Relaxed surfaces of Ag7Cd8Cs (P-31m)

Miller indices refer to the conventional cell with roughly a = 5.1 Å, c = 16.6 Å. A slab's termination, or an adsorbate's site, needn't be the most stable one. Unless it was free, the lattice is the bulk crystal's, which may come from another functional.

A (2-1-12) slab (35 Ag, 40 Cd and 5 Cs atoms), relaxed in r2SCAN+rVV10:
80
Lattice="8.7882 0 0 0 17.4308 0 0 0 26.523" pbc="T T F"
Cs 4.394 7.401 7.655
Cd 0 3.448 8.222
Cd 2.906 16.072 8.175
Cd 5.882 16.072 8.175
Cd 2.924 3.531 8.29
Cd 5.864 3.531 8.29
Cd 0 11.196 8.303
Cd 2.936 11.226 8.303
Cd 5.853 11.226 8.303
Ag 0 16.075 8.433
Ag 1.475 1.044 8.513
Ag 4.394 1.041 8.493
Ag 7.313 1.044 8.513
Ag 1.459 13.642 8.501
Ag 7.329 13.642 8.501
Ag 4.394 13.667 8.523
Cs 0 6.63 10.383
Cd 4.394 10.104 10.697
Cd 1.479 10.211 10.716
Cd 7.309 10.211 10.716
Cd 4.394 2.929 10.844
Cd 1.485 15.33 10.83
Cd 7.303 15.33 10.83
Ag 0 0.42 10.901
Ag 2.932 0.382 10.891
Ag 5.856 0.382 10.891
Cd 1.478 3.026 10.91
Cd 7.311 3.026 10.91
Ag 0 12.795 10.934
Ag 2.944 12.783 10.929
Ag 5.845 12.783 10.929
Ag 4.394 15.332 10.855
Cd 2.916 9.338 13.147
Cd 5.873 9.338 13.147
Cd 0 9.331 13.18
Ag 1.461 17.02 13.247
Ag 7.328 17.02 13.247
Cd 0 2.192 13.343
Cs 4.394 5.762 13.262
Ag 1.461 11.934 13.276
Ag 4.394 11.91 13.269
Ag 7.328 11.934 13.276
Ag 0 14.477 13.262
Cd 2.928 14.477 13.262
Cd 5.86 14.477 13.262
Ag 4.394 17.044 13.254
Cd 2.916 2.185 13.376
Cd 5.873 2.185 13.376
Cd 1.478 8.497 15.613
Cd 7.311 8.497 15.613
Ag 0 11.103 15.622
Ag 2.932 11.141 15.632
Ag 5.856 11.141 15.632
Ag 0 16.158 15.589
Ag 2.944 16.17 15.594
Ag 5.845 16.17 15.594
Cd 4.394 8.595 15.679
Cd 1.485 13.624 15.693
Ag 4.394 13.622 15.668
Cd 7.303 13.624 15.693
Cd 1.479 1.312 15.807
Cd 7.309 1.312 15.807
Cd 4.394 1.419 15.826
Cs 0 4.893 16.14
Ag 1.475 10.479 18.01
Ag 4.394 10.482 18.03
Ag 7.313 10.479 18.01
Ag 1.459 15.312 18.022
Ag 4.394 15.287 18
Ag 7.329 15.312 18.022
Ag 0 12.879 18.09
Cd 0 0.327 18.22
Cd 2.936 0.297 18.22
Cd 5.853 0.297 18.22
Cd 2.924 7.992 18.233
Cd 5.864 7.992 18.233
Cd 0 8.075 18.301
Cd 2.906 12.882 18.348
Cd 5.882 12.882 18.348
Cs 4.394 4.122 18.868

A (11-20) slab (35 Ag, 40 Cd and 5 Cs atoms), relaxed in r2SCAN+rVV10 with the first 36 atoms held:
80
Lattice="8.7882 0 0 0 16.676 0 0 0 29.9436" pbc="T T F"
Cd 1.465 0 12.435
Ag 4.394 0 12.435
Cd 7.324 0 12.435
Cs 4.394 8.338 12.435
Cd 0 4.867 13.264
Cd 2.915 4.867 13.289
Cd 5.873 4.867 13.289
Ag 0 14.287 13.284
Ag 2.932 14.287 13.279
Ag 5.856 14.287 13.279
Ag 1.462 2.389 14.128
Ag 4.394 2.389 14.123
Ag 7.326 2.389 14.128
Cd 1.479 11.809 14.118
Cd 4.394 11.809 14.143
Cd 7.309 11.809 14.118
Ag 0 0 14.972
Cd 2.929 0 14.972
Cd 5.859 0 14.972
Cs 0 8.338 14.972
Cd 1.479 4.867 15.826
Cd 4.394 4.867 15.801
Cd 7.309 4.867 15.826
Ag 1.462 14.287 15.816
Ag 4.394 14.287 15.821
Ag 7.326 14.287 15.816
Ag 0 2.389 16.66
Ag 2.932 2.389 16.665
Ag 5.856 2.389 16.665
Cd 0 11.809 16.68
Cd 2.915 11.809 16.655
Cd 5.873 11.809 16.655
Cd 1.465 0 17.509
Ag 4.394 0 17.509
Cd 7.324 0 17.509
Cs 4.394 8.338 17.509
Cd 0 4.364 8.147
Cd 2.929 4.37 8.117
Cd 5.859 4.37 8.117
Ag 4.394 2.131 9.17
Ag 1.466 2.152 9.175
Ag 7.322 2.152 9.175
Cs 0 8.464 9.229
Cd 2.902 16.453 9.688
Cd 5.886 16.453 9.688
Ag 0 16.543 9.918
Cd 4.394 4.794 10.697
Cd 1.478 4.916 10.71
Cd 7.311 4.916 10.71
Ag 1.454 14.259 10.762
Ag 4.394 14.282 10.763
Ag 7.334 14.259 10.762
Cd 2.923 11.9 11.446
Cd 5.865 11.9 11.446
Cd 0 11.861 11.496
Ag 0 2.412 11.617
Ag 2.93 2.363 11.627
Ag 5.858 2.363 11.627
Ag 0 14.264 18.327
Ag 2.93 14.313 18.317
Ag 5.858 14.313 18.317
Cd 0 4.815 18.448
Cd 2.923 4.776 18.498
Cd 5.865 4.776 18.498
Ag 1.454 2.417 19.182
Ag 4.394 2.394 19.181
Ag 7.334 2.417 19.182
Cd 1.478 11.76 19.233
Cd 7.311 11.76 19.233
Cd 4.394 11.882 19.247
Ag 0 0.133 20.026
Cd 2.902 0.223 20.255
Cd 5.886 0.223 20.255
Cs 0 8.212 20.715
Ag 1.466 14.524 20.769
Ag 4.394 14.545 20.773
Ag 7.322 14.524 20.769
Cd 0 12.312 21.796
Cd 2.929 12.306 21.827
Cd 5.859 12.306 21.827

A (2-1-11) slab (35 Ag, 40 Cd and 5 Cs atoms), relaxed in r2SCAN+rVV10 with the first 29 atoms held:
80
Lattice="8.7882 0 0 4.3941 16.8679 0 0 0 28.6229" pbc="T T F"
Ag 5.856 13.616 12.427
Ag 8.788 13.615 12.432
Ag 11.721 13.616 12.427
Cd 4.394 11.037 12.909
Cd 7.309 11.04 12.884
Cd 10.267 11.04 12.884
Cs 8.788 7.48 13.206
Cd 1.479 3.92 13.528
Cd 4.394 3.924 13.504
Cd 7.309 3.92 13.528
Ag 2.932 1.344 13.985
Ag 5.856 1.344 13.985
Ag 8.788 1.345 13.98
Cd 5.859 15.723 14.46
Ag 8.788 15.723 14.46
Cd 11.718 15.723 14.46
Ag 4.394 13.234 14.94
Ag 7.326 13.234 14.935
Ag 10.25 13.234 14.935
Cd 2.915 10.659 15.392
Cd 5.873 10.659 15.392
Cd 8.788 10.655 15.417
Cs 4.394 7.098 15.714
Cd 2.915 3.538 16.036
Cd 5.873 3.538 16.036
Cd 8.788 3.542 16.012
Ag 1.462 0.963 16.493
Ag 4.394 0.963 16.488
Ag 7.326 0.963 16.493
Cs 8.788 8.057 8.158
Cd 1.465 4.213 8.306
Cd 4.394 4.214 8.333
Cd 7.323 4.213 8.306
Ag 8.788 1.838 9.039
Ag 2.924 1.858 9.043
Ag 5.864 1.858 9.043
Cd 5.883 16.288 9.164
Cd 11.693 16.288 9.164
Ag 8.788 16.348 9.411
Ag 4.394 13.975 9.932
Ag 7.334 13.959 9.928
Ag 10.243 13.959 9.928
Cd 5.866 11.517 10.25
Cd 8.788 11.483 10.296
Cd 11.71 11.517 10.25
Cs 4.394 7.847 10.566
Cd 8.788 4.287 10.937
Cd 2.908 4.29 10.968
Cd 5.88 4.29 10.968
Ag 1.454 1.707 11.505
Ag 4.394 1.721 11.506
Ag 7.334 1.707 11.505
Ag 4.394 16.107 11.918
Cd 7.304 16.109 11.906
Cd 10.272 16.109 11.906
Ag 4.394 15.35 17
Cd 7.305 15.347 17.019
Cd 10.271 15.347 17.019
Ag 5.855 12.888 17.408
Ag 8.788 12.859 17.411
Ag 11.721 12.888 17.408
Cd 7.315 10.259 17.947
Cd 10.261 10.259 17.947
Cd 4.394 10.355 17.975
Cd 1.464 3.034 18.625
Cd 7.325 3.034 18.625
Cd 4.394 3.081 18.626
Ag 2.938 0.629 19.006
Ag 5.85 0.629 19.006
Ag 8.788 0.597 18.991
Cs 8.788 6.674 19.441
Ag 8.788 15.125 19.513
Cd 5.883 15.178 19.772
Cd 11.693 15.178 19.772
Ag 4.394 12.77 19.875
Ag 7.316 12.762 19.865
Ag 10.26 12.762 19.865
Cd 2.928 10.405 20.594
Cd 5.86 10.405 20.594
Cd 8.788 10.461 20.597

A (2-1-13) slab (35 Ag, 40 Cd and 5 Cs atoms), relaxed in r2SCAN+rVV10 with the first 26 atoms held:
80
Lattice="8.7882 0 0 4.3941 18.3307 0 0 0 27.2553" pbc="T T F"
Cd 5.859 15.171 11.652
Ag 8.788 15.171 11.652
Cd 11.718 15.171 11.652
Ag 4.394 17.697 11.871
Ag 7.326 17.695 11.876
Ag 10.25 17.695 11.876
Cd 1.479 1.966 12.141
Cd 4.394 1.977 12.119
Cd 7.309 1.966 12.141
Cs 8.788 5.479 12.806
Cd 4.394 8.981 13.493
Cd 7.309 8.991 13.47
Cd 10.267 8.991 13.47
Ag 2.932 11.593 13.736
Ag 5.856 11.593 13.736
Ag 8.788 11.591 13.74
Ag 4.394 14.117 13.96
Cd 7.324 14.117 13.96
Cd 10.253 14.117 13.96
Ag 5.856 16.641 14.184
Ag 8.788 16.643 14.179
Ag 11.721 16.641 14.184
Cd 2.915 0.913 14.449
Cd 5.873 0.913 14.449
Cd 8.788 0.923 14.427
Cs 4.394 4.425 15.114
Cs 8.783 7.752 7.923
Cd 4.394 11.286 8.76
Cd 7.326 11.335 8.761
Cd 10.25 11.335 8.761
Cd 7.294 16.196 9.094
Cd 10.283 16.196 9.093
Ag 5.85 13.732 9.162
Ag 11.727 13.732 9.162
Ag 8.788 13.76 9.171
Ag 4.394 16.174 9.317
Ag 4.394 0.245 9.569
Ag 1.459 0.264 9.571
Ag 7.329 0.264 9.57
Cd 2.923 2.729 9.568
Cd 5.866 2.729 9.57
Cd 8.788 2.774 9.602
Cs 4.391 6.307 10.573
Cd 2.918 10.015 11.058
Cd 5.871 10.015 11.058
Cd 8.788 10.013 11.1
Ag 4.394 12.613 11.481
Ag 7.33 12.629 11.477
Ag 10.247 12.629 11.477
Cd 2.911 7.934 15.834
Cd 5.877 7.934 15.834
Cd 8.788 7.946 15.862
Ag 4.394 10.55 16.015
Ag 7.33 10.568 16.026
Ag 10.246 10.568 16.026
Cd 5.878 13.044 16.303
Ag 8.788 13.047 16.293
Cd 11.698 13.044 16.303
Ag 4.394 15.577 16.423
Ag 7.335 15.589 16.43
Ag 10.242 15.589 16.43
Cd 5.867 18.182 16.805
Cd 11.709 18.182 16.805
Cd 8.788 18.284 16.851
Ag 2.927 9.691 18.34
Ag 5.861 9.691 18.34
Ag 8.788 9.704 18.345
Cs 8.788 3.215 18.428
Cd 4.394 7.221 18.381
Cd 7.323 7.209 18.393
Cd 10.254 7.21 18.393
Ag 4.394 12.088 18.623
Ag 5.855 14.524 18.776
Ag 8.788 14.51 18.757
Ag 11.721 14.524 18.776
Cd 7.299 12.07 18.869
Cd 10.277 12.07 18.869
Cd 4.394 16.948 19.113
Cd 7.327 16.942 19.113
Cd 10.249 16.942 19.113

A (3-1-22) slab (49 Ag, 56 Cd and 7 Cs atoms), relaxed in r2SCAN+rVV10 with the first 40 atoms held:
112
Lattice="13.4242 0 0 -3.8355 17.0036 0 0 0 27.5412" pbc="T T F"
Cd 6.38 10.502 11.723
Cd 6.057 3.366 12.012
Ag 4.472 0.829 12.067
Cs 7.671 6.88 12.142
Ag -0.959 15.381 12.142
Ag -2.554 12.93 12.217
Cd 9.285 10.393 12.272
Ag 7.352 0.722 12.605
Cd 8.962 3.257 12.56
Cd 1.918 15.273 12.685
Cd -1.282 10.281 12.836
Ag 0.317 12.822 12.759
Cd 11.829 3.154 13.076
Ag 10.231 0.612 13.154
Cd 4.794 15.165 13.228
Ag 3.196 12.713 13.307
Cd 1.586 10.178 13.352
Cd 1.263 3.042 13.641
Ag 13.101 0.504 13.695
Cs 2.877 6.555 13.771
Ag 6.076 12.606 13.846
Ag 7.671 15.057 13.771
Cd 4.49 10.069 13.9
Ag 2.558 0.397 14.234
Cd 4.168 2.932 14.189
Cd -2.877 14.949 14.314
Ag 8.947 12.498 14.388
Cd 7.348 9.956 14.465
Cd 7.035 2.829 14.705
Ag 5.436 0.288 14.782
Ag -1.599 12.389 14.936
Cd 0 14.841 14.856
Cd 10.215 9.854 14.981
Ag 8.307 0.18 15.324
Cd 9.893 2.717 15.27
Cs 11.506 6.231 15.399
Ag 2.877 14.733 15.399
Cd -0.304 9.744 15.529
Ag 1.282 12.281 15.475
Cd 12.798 2.608 15.818
Cd -0.564 3.557 8.073
Cd 5.749 16.039 8.27
Ag 11.202 1.347 8.414
Cs 4.072 7.403 8.488
Cd 2.611 11.393 8.466
Cd 2.271 3.563 8.628
Ag 4.213 13.693 8.554
Ag 8.643 15.891 8.821
Ag 0.672 1.17 8.86
Cd 5.501 11.186 8.936
Ag 7.064 13.559 8.979
Cd 5.111 3.497 9.13
Cd -1.864 15.709 9.074
Ag 3.508 1.087 9.391
Cd 8.347 11.022 9.477
Ag 9.895 13.459 9.514
Cd 1.051 15.642 9.633
Cd 7.938 3.476 9.666
Cs -1.25 7.241 9.721
Ag 6.371 1.069 9.901
Cd -2.227 10.99 9.993
Ag -0.624 13.365 10.07
Cd 10.784 3.547 10.216
Ag 9.234 1.028 10.431
Cd 0.616 10.768 10.52
Ag 3.816 15.668 10.465
Ag 2.221 13.258 10.625
Cd 0.298 3.626 10.936
Ag 12.178 1.011 11.055
Cd 6.739 15.557 11.077
Cd 3.507 10.513 11.193
Ag 5.097 13.126 11.219
Cd 3.199 3.504 11.421
Cd 9.656 15.491 11.549
Ag 1.618 0.94 11.554
Ag 7.987 13.031 11.727
Ag 11.191 0.079 15.814
Ag 4.135 12.171 15.987
Cd 5.686 14.623 15.992
Cd 2.554 9.607 16.12
Cd 2.246 2.597 16.348
Ag -3.179 16.988 16.322
Ag 7 12.1 16.486
Cd 8.603 14.557 16.464
Cd 5.455 9.484 16.605
Ag -0.303 16.856 16.916
Cd 5.137 2.342 17.021
Ag 9.944 12.083 17.11
Ag -1.899 14.446 17.076
Cd 8.393 9.564 17.326
Cd 7.98 2.12 17.548
Ag 2.542 16.749 17.471
Ag -0.618 12.041 17.64
Cs 7.004 5.87 17.82
Cd 11.24 9.635 17.875
Cd 0.866 14.472 17.908
Ag 5.447 16.655 18.027
Cd 10.83 2.088 18.064
Ag 2.245 12.023 18.15
Cd 0.642 9.613 18.411
Cd 3.782 14.404 18.468
Cd 0.252 1.924 18.605
Ag 8.278 16.555 18.562
Ag 5.081 11.941 18.682
Ag 6.699 14.223 18.721
Cd 3.482 9.548 18.913
Ag -2.296 16.421 18.988
Cd 3.142 1.717 19.075
Cs 1.681 5.708 19.053
Ag 7.976 11.763 19.127
Cd 9.593 14.075 19.271
Cd 6.317 9.553 19.468

A (2-1-11) slab (35 Ag, 40 Cd and 5 Cs atoms), relaxed in r2SCAN+rVV10 with the first 28 atoms held:
80
Lattice="8.7882 0 0 4.3941 16.8679 0 0 0 28.4454" pbc="T T F"
Ag 1.462 1.726 12.256
Ag 4.394 1.727 12.251
Ag 7.326 1.726 12.256
Ag 4.394 16.105 12.731
Cd 7.324 16.105 12.731
Cd 10.253 16.105 12.731
Ag 5.856 13.616 13.206
Ag 8.788 13.615 13.211
Ag 11.721 13.616 13.206
Cd 4.394 11.037 13.688
Cd 7.309 11.04 13.663
Cd 10.267 11.04 13.663
Cs 8.788 7.48 13.985
Cd 1.479 3.92 14.307
Cd 4.394 3.924 14.283
Cd 7.309 3.92 14.307
Ag 2.932 1.344 14.764
Ag 5.856 1.344 14.764
Ag 8.788 1.345 14.759
Cd 5.859 15.723 15.239
Ag 8.788 15.723 15.239
Cd 11.718 15.723 15.239
Ag 4.394 13.234 15.719
Ag 7.326 13.234 15.714
Ag 10.25 13.234 15.714
Cd 2.915 10.659 16.171
Cd 5.873 10.659 16.171
Cd 8.788 10.655 16.196
Cs 8.788 7.992 8.279
Ag 5.848 14.085 8.356
Ag 11.728 14.085 8.356
Ag 8.788 14.198 8.388
Cd 4.394 11.629 8.498
Cd 7.339 11.706 8.486
Cd 10.237 11.706 8.486
Cd 1.47 4.28 9.146
Cd 4.394 4.261 9.136
Cd 7.318 4.28 9.146
Ag 2.934 1.912 9.792
Ag 5.854 1.912 9.792
Ag 8.788 1.907 9.787
Cd 5.89 16.388 9.975
Cd 11.686 16.388 9.975
Ag 8.788 16.396 10.175
Ag 4.394 14.001 10.791
Ag 7.33 13.958 10.784
Ag 10.246 13.958 10.784
Cs 4.394 7.88 10.97
Cd 8.788 11.271 11.111
Cd 5.871 11.419 11.115
Cd 11.705 11.419 11.115
Cd 8.788 4.321 11.742
Cd 2.916 4.343 11.774
Cd 5.873 4.343 11.774
Cd 2.911 3.589 16.866
Cd 5.877 3.589 16.866
Cd 8.788 3.741 16.876
Cs 4.394 7.134 16.911
Ag 1.448 1.044 17.219
Ag 4.394 1.035 17.21
Ag 7.34 1.044 17.219
Ag 4.394 15.436 17.716
Cd 7.316 15.443 17.73
Cd 10.261 15.443 17.73
Ag 5.859 13.046 18.284
Ag 8.788 13.012 18.269
Ag 11.717 13.046 18.284
Cd 7.313 10.623 18.805
Cd 10.263 10.623 18.805
Cd 4.394 10.671 18.835
Cd 1.461 3.111 19.463
Cd 4.394 3.148 19.453
Cd 7.328 3.111 19.463
Ag 2.934 0.698 19.737
Ag 5.854 0.698 19.737
Ag 8.788 0.675 19.734
Cs 8.788 6.89 19.675
Ag 8.788 15.172 20.162
Cd 5.873 15.157 20.321
Cd 11.704 15.157 20.321

A (3-1-21) slab (49 Ag, 56 Cd and 7 Cs atoms), relaxed in r2SCAN+rVV10 with the first 43 atoms held:
112
Lattice="13.4242 0 0 4.7944 16.7585 0 0 0 28.6691" pbc="T T F"
Cd 4.794 15.99 12.131
Cd 12.143 11.091 12.216
Ag 4.472 1.609 12.369
Ag 16.62 13.558 12.448
Cd 8.962 4.074 12.624
Cd 15.01 11.039 12.74
Ag 7.671 15.936 12.682
Ag 7.352 1.555 12.915
Ag 6.076 13.503 12.995
Cd 11.829 4.021 13.148
Cd 10.548 15.881 13.233
Cd 4.49 10.984 13.296
Ag 10.231 1.499 13.472
Cs 2.877 7.474 13.508
Ag 8.947 13.449 13.545
Cd 1.263 3.964 13.72
Cd 13.424 15.826 13.784
Cd 7.348 10.927 13.869
Ag 13.101 1.445 14.022
Ag 11.825 13.393 14.101
Cd 4.168 3.909 14.277
Ag 16.301 15.771 14.335
Cd 10.215 10.874 14.392
Ag 2.558 1.39 14.568
Ag 14.706 13.339 14.648
Cd 7.035 3.857 14.801
Cd 13.12 10.819 14.949
Cd 5.753 15.716 14.885
Ag 5.436 1.335 15.124
Cs 11.506 7.309 15.161
Ag 4.153 13.284 15.197
Cd 9.893 3.8 15.373
Cd 8.63 15.661 15.436
Cd 15.978 10.762 15.521
Ag 8.307 1.28 15.674
Ag 7.031 13.229 15.754
Cd 12.798 3.744 15.929
Cd 5.421 10.71 16.045
Ag 11.506 15.606 15.987
Ag 11.187 1.226 16.221
Ag 9.912 13.174 16.3
Cd 2.241 3.692 16.453
Cd 14.383 15.551 16.538
Cd 12.842 3.941 8.119
Ag 11.175 1.793 8.691
Cd 2.265 3.977 8.669
Cd 14.363 16.228 8.752
Ag 0.651 1.647 9.141
Cd 5.11 3.966 9.178
Cs 13.213 7.8 9.286
Ag 12.827 13.922 9.261
Ag 17.259 16.141 9.337
Cd 11.228 11.613 9.405
Cd 6.744 15.987 9.636
Ag 3.502 1.605 9.675
Cd 7.958 3.913 9.664
Ag 15.693 13.835 9.678
Cd 14.128 11.497 9.907
Cd 9.67 15.95 10.149
Ag 6.36 1.62 10.194
Cd 10.79 4.194 10.259
Ag 5.098 13.786 10.253
Cd 3.548 11.348 10.443
Cs 7.579 7.663 10.642
Ag 9.239 1.643 10.738
Ag 7.995 13.737 10.814
Cd 13.722 4.233 10.974
Cd 6.394 11.366 10.976
Ag 12.439 16.058 10.984
Ag 12.166 1.698 11.343
Ag 10.842 13.689 11.371
Cd 3.194 4.177 11.459
Cd 9.241 11.211 11.522
Cd 15.347 16.006 11.595
Ag 1.611 1.641 11.846
Cd 6.06 4.158 12.036
Ag 13.73 13.619 11.98
Cs 6.758 7.193 16.461
Cd 8.353 10.681 16.639
Ag 0.648 1.181 16.697
Ag 12.775 13.123 16.823
Cd 17.259 15.528 17.074
Cd 5.131 3.604 17.175
Cd 11.197 10.575 17.211
Ag 3.538 1.095 17.295
Ag 15.635 13.077 17.325
Cd 7.982 3.501 17.725
Cd 14.085 10.47 17.691
Ag 6.739 15.483 17.691
Ag 6.39 1.079 17.847
Ag 5.16 13.129 17.955
Cd 10.837 3.453 18.206
Ag 9.273 1.031 18.402
Cd 3.61 10.65 18.408
Ag 8.016 13.144 18.485
Cd 9.509 15.593 18.507
Cd 13.68 3.382 18.791
Cd 6.456 10.75 18.942
Ag 12.112 0.983 18.975
Cs 2.384 6.964 19.031
Ag 10.882 13.18 18.985
Cd 12.429 15.572 19.015
Cd 3.169 3.112 19.299
Ag 15.329 15.428 19.321
Ag 1.516 0.878 19.399
Cd 9.28 10.823 19.522
Ag 13.72 13.145 19.528
Cd 4.796 15.33 19.912
Cs 10.476 6.972 20.028
Cd 12.121 10.8 19.999
Ag 16.604 13.017 19.983
Cd 14.958 10.827 20.513

A (21-30) slab (49 Ag, 56 Cd and 7 Cs atoms), relaxed in r2SCAN+rVV10 with the first 48 atoms held:
112
Lattice="13.4242 0 0 0 16.676 0 0 0 29.6992" pbc="T T F"
Cd 0 0 12.635
Ag 4.472 2.389 12.636
Cd 8.962 4.867 12.646
Cd 4.49 11.809 12.63
Ag 8.947 14.287 12.633
Ag 2.877 0 13.189
Ag 7.352 2.389 13.185
Cd 11.829 4.867 13.172
Cs 2.877 8.338 13.189
Cd 7.348 11.809 13.205
Ag 11.825 14.287 13.192
Cd 5.753 0 13.742
Ag 10.231 2.389 13.745
Cd 1.263 4.867 13.748
Cd 10.215 11.809 13.732
Ag 1.282 14.287 13.741
Cd 8.63 0 14.296
Ag 13.101 2.389 14.297
Cd 4.168 4.867 14.307
Cd 13.12 11.809 14.291
Ag 4.153 14.287 14.294
Ag 11.506 0 14.85
Ag 2.558 2.389 14.846
Cd 7.035 4.867 14.833
Cs 11.506 8.338 14.85
Cd 2.554 11.809 14.866
Ag 7.031 14.287 14.853
Cd 0.959 0 15.403
Ag 5.436 2.389 15.405
Cd 9.893 4.867 15.409
Cd 5.421 11.809 15.392
Ag 9.912 14.287 15.402
Cd 3.835 0 15.957
Ag 8.307 2.389 15.958
Cd 12.798 4.867 15.968
Cd 8.326 11.809 15.951
Ag 12.782 14.287 15.955
Ag 6.712 0 16.51
Ag 11.187 2.389 16.507
Cd 2.241 4.867 16.494
Cs 6.712 8.338 16.51
Cd 11.184 11.809 16.527
Ag 2.237 14.287 16.514
Cd 9.589 0 17.064
Ag 0.642 2.389 17.066
Cd 5.098 4.867 17.069
Cd 0.627 11.809 17.053
Ag 5.117 14.287 17.063
Cd 12.844 4.313 8.217
Cd 2.264 4.376 8.733
Ag 11.189 2.199 8.966
Cd 5.106 4.411 9.226
Cd 9.582 16.563 9.247
Ag 0.655 2.094 9.418
Cs 12.9 8.439 9.397
Cd 7.949 4.45 9.733
Ag 12.473 16.528 9.846
Ag 8.036 14.318 9.949
Ag 3.501 2.11 9.96
Cd 1.954 16.409 10.177
Cd 10.781 4.755 10.284
Cd 6.36 12.114 10.349
Ag 10.902 14.258 10.404
Ag 6.365 2.184 10.467
Cs 7.471 8.312 10.741
Cd 4.875 16.431 10.666
Cd 9.319 11.916 10.835
Ag 9.237 2.264 11.001
Cd 0.302 4.89 10.995
Ag 0.315 14.269 10.998
Cd 12.175 11.873 11.438
Cd 3.193 4.86 11.483
Ag 7.648 16.624 11.473
Ag 12.17 2.385 11.605
Ag 3.217 14.262 11.562
Cd 1.624 11.901 11.918
Ag 1.609 2.372 12.111
Cd 6.054 4.861 12.056
Ag 6.052 14.319 12.117
Cd 10.554 16.643 12.096
Cd 12.459 0.033 17.603
Ag 3.536 2.357 17.582
Cd 3.535 11.815 17.643
Ag 7.979 14.304 17.588
Cd 7.965 4.775 17.782
Ag 6.372 2.414 18.137
Ag 10.842 14.291 18.094
Ag 1.941 0.052 18.226
Cd 6.396 11.816 18.216
Cd 10.838 4.803 18.261
Ag 9.273 2.407 18.701
Cd 9.286 11.786 18.704
Ag 0.351 14.412 18.698
Cd 0.27 4.76 18.865
Cd 4.714 0.245 19.033
Cs 2.118 8.364 18.958
Ag 3.224 14.492 19.233
Ag 12.111 2.418 19.296
Cd 3.229 4.562 19.351
Cd 12.232 11.921 19.415
Cd 7.635 0.267 19.522
Ag 1.553 2.358 19.75
Ag 6.088 14.566 19.739
Ag 10.54 0.148 19.854
Cd 1.639 12.226 19.966
Cs 10.113 8.237 20.302
Ag 8.933 14.582 20.281
Cd 0.007 0.113 20.452
Cd 4.483 12.265 20.473
Ag 11.824 14.477 20.734
Cd 7.325 12.3 20.967
Cd 10.169 12.363 21.482

A (3-1-23) slab (49 Ag, 56 Cd and 7 Cs atoms), relaxed in r2SCAN+rVV10 with the first 42 atoms held:
112
Lattice="13.4242 0 0 0.9589 17.4044 0 0 0 27.6429" pbc="T T F"
Ag 9.266 0.546 11.865
Cd 8.307 10.359 11.924
Cd 10.851 3.077 12.048
Ag 9.906 12.897 12.085
Cd 11.506 15.344 12.241
Ag 12.146 0.388 12.391
Cd 11.174 10.209 12.428
Cs 12.465 6.563 12.506
Cd 0.332 2.917 12.583
Ag 12.784 12.737 12.621
Cd 0.959 15.186 12.771
Ag 1.601 0.228 12.927
Cd 0.655 10.049 12.964
Cd 3.199 2.766 13.088
Ag 2.241 12.58 13.147
Ag 3.835 15.027 13.301
Ag 4.472 0.07 13.456
Cd 3.513 9.884 13.515
Cd 6.057 2.601 13.639
Ag 5.111 12.422 13.676
Cd 6.712 14.869 13.832
Cd 6.38 9.733 14.02
Ag 8.311 17.317 13.982
Cs 7.671 6.087 14.097
Cd 8.962 2.441 14.175
Ag 7.99 12.262 14.212
Cd 9.589 14.71 14.362
Ag 11.189 17.157 14.518
Cd 9.285 9.573 14.555
Cd 11.829 2.29 14.679
Ag 10.87 12.104 14.738
Ag 12.465 14.552 14.893
Ag 14.06 16.999 15.047
Cd 12.143 9.409 15.107
Cd 1.263 2.126 15.23
Ag 13.741 11.946 15.268
Cd 1.918 14.393 15.423
Cd 1.586 9.258 15.611
Ag 3.517 16.842 15.574
Cs 2.877 5.612 15.688
Cd 4.168 1.966 15.766
Ag 3.196 11.786 15.803
Cd 1.672 11.754 8.231
Ag 3.338 13.979 8.484
Cd 4.576 11.446 8.644
Ag 4.904 16.351 8.61
Cd 7.09 3.63 8.705
Cd 7.753 16.177 8.663
Ag 5.482 1.296 8.824
Cs 9.052 7.447 8.882
Ag 6.151 13.837 8.91
Ag 8.323 1.092 9.219
Cd 9.938 3.493 9.235
Cd 7.432 11.302 9.175
Cd 10.636 16.016 9.298
Ag 8.97 13.718 9.474
Cd 12.767 3.402 9.745
Cd 10.262 11.164 9.681
Ag 11.172 0.979 9.752
Cs 3.687 7.069 9.861
Ag 11.853 13.523 9.97
Ag 13.408 15.905 10.056
Cd 13.09 10.889 10.209
Ag 0.604 0.897 10.269
Cd 2.184 3.296 10.285
Ag 1.259 13.41 10.519
Cd 2.824 15.829 10.505
Ag 3.486 0.781 10.793
Cd 5.051 3.328 10.81
Cd 2.566 10.694 10.863
Ag 4.162 13.213 11.127
Cd 5.8 15.642 11.186
Cd 5.459 10.478 11.303
Ag 6.416 0.656 11.404
Cd 7.954 3.197 11.503
Ag 7.038 13.051 11.6
Ag 8.665 15.513 11.679
Cd 4.798 14.229 16.017
Ag 6.403 16.702 16.061
Cd 4.546 9.117 16.152
Ag 6.073 11.674 16.265
Cd 7.02 1.907 16.357
Ag 7.646 14.107 16.444
Ag 9.258 16.551 16.551
Cd 9.888 1.693 16.826
Cd 7.432 9.016 16.913
Ag 8.967 11.562 16.89
Cd 10.581 13.919 17.093
Ag 12.165 16.318 17.133
Cd 10.277 9.025 17.391
Ag 11.859 11.451 17.388
Cd 12.798 1.378 17.451
Ag 1.594 16.221 17.696
Cs 11.791 5.155 17.817
Cd 13.122 8.948 17.918
Ag 1.283 11.366 17.913
Cd 13.417 13.862 17.887
Cd 2.211 1.242 17.981
Ag 2.844 13.72 18.131
Ag 4.437 16.065 18.22
Cd 2.528 8.839 18.415
Ag 4.128 11.245 18.448
Cd 5.039 1.023 18.492
Ag 7.267 15.881 18.721
Ag 6.955 11.074 18.87
Cd 7.895 0.873 19.022
Cd 5.364 8.743 18.98
Cd 5.575 13.59 19.059
Cs 6.269 4.77 19.221
Cd 8.531 13.376 19.165
Ag 10.107 15.741 19.163
Cd 10.787 0.58 19.437
